Relaxed crystal structures

Tl2HgGeS4 (I-42m), relaxed in r2SCAN:
{"group": "I-42m", "cell": {"a": 7.82, "c": 6.65}, "sites": [["Ge", "2a", 0, 0, 0], ["Hg", "2b", 0, 0, 0.5], ["Tl", "4c", 0, 0.5, 0], ["S", "8i", 0.1586, 0.1586, 0.209]]}

PbSn2GeS4 (R3m), relaxed in r2SCAN:
{"group": "R3m", "cell": {"a": 4.029, "c": 41.892}, "sites": [["Ge", "3a", 0, 0, 0], ["S", "3a", 0, 0, 0.1138], ["Sn", "3a", 0, 0, 0.2541], ["S", "3a", 0, 0, 0.3624], ["Pb", "3a", 0, 0, 0.5007], ["S", "3a", 0, 0, 0.6219], ["Sn", "3a", 0, 0, 0.7458], ["S", "3a", 0, 0, 0.8711]]}

PbSn2GeS4 (Cm), relaxed in r2SCAN:
{"group": "Cm", "cell": {"a": 9.177, "b": 7.774, "c": 5.937, "beta": 80.21}, "sites": [["Ge", "2a", 0.04, 0, 0.04], ["Pb", "2a", 0.5263, 0, -0.0164], ["Sn", "4b", 0.2392, 0.2444, 0.4896], ["S", "4b", 0.2181, 0.224, 0.0517], ["S", "2a", 0.0427, 0, 0.6267], ["S", "2a", 0.4399, 0, 0.4483]]}

PbSn2GeS4 (Pmc21), relaxed in r2SCAN:
{"group": "Pmc2_1", "cell": {"a": 7.825, "b": 4.533, "c": 11.37}, "sites": [["Ge", "2a", 0, 0.9178, 0.131], ["Pb", "2b", 0.5, 0.8683, 0.1113], ["Sn", "4c", 0.2432, 0.3914, 0.3739], ["S", "4c", 0.236, 0.2658, 0.1496], ["S", "2a", 0, 0.7828, 0.3394], ["S", "2b", 0.5, 0.7599, 0.3502]]}

Li2SnGeS4 (I-42m), relaxed in r2SCAN:
{"group": "I-42m", "cell": {"a": 6.496, "c": 7.743}, "sites": [["Sn", "2a", 0, 0, 0], ["Ge", "2b", 0, 0, 0.5], ["Li", "4d", 0, 0.5, 0.25], ["S", "8i", 0.3012, 0.3012, 0.1622]]}

Pb2SnGeS4 (Cm), relaxed in r2SCAN:
{"group": "Cm", "cell": {"a": 8.322, "b": 8.492, "c": 6.058, "beta": 71.14}, "sites": [["Ge", "2a", 0.04, 0, 0.04], ["Sn", "2a", 0.6153, 0, 0.021], ["Pb", "4b", 0.2207, 0.2381, 0.5294], ["S", "4b", 0.3456, 0.2854, 0.0508], ["S", "2a", 0.0002, 0, 0.4437], ["S", "2a", 0.4793, 0, 0.4585]]}

CaPb2GeS4 (R-3m), relaxed in r2SCAN:
{"group": "R-3m", "cell": {"a": 4.069, "c": 40.295}, "sites": [["Ca", "3a", 0, 0, 0], ["Pb", "6c", 0, 0, 0.2478], ["Ge", "3b", 0, 0, 0.5], ["S", "6c", 0, 0, 0.1303], ["S", "6c", 0, 0, 0.3733]]}
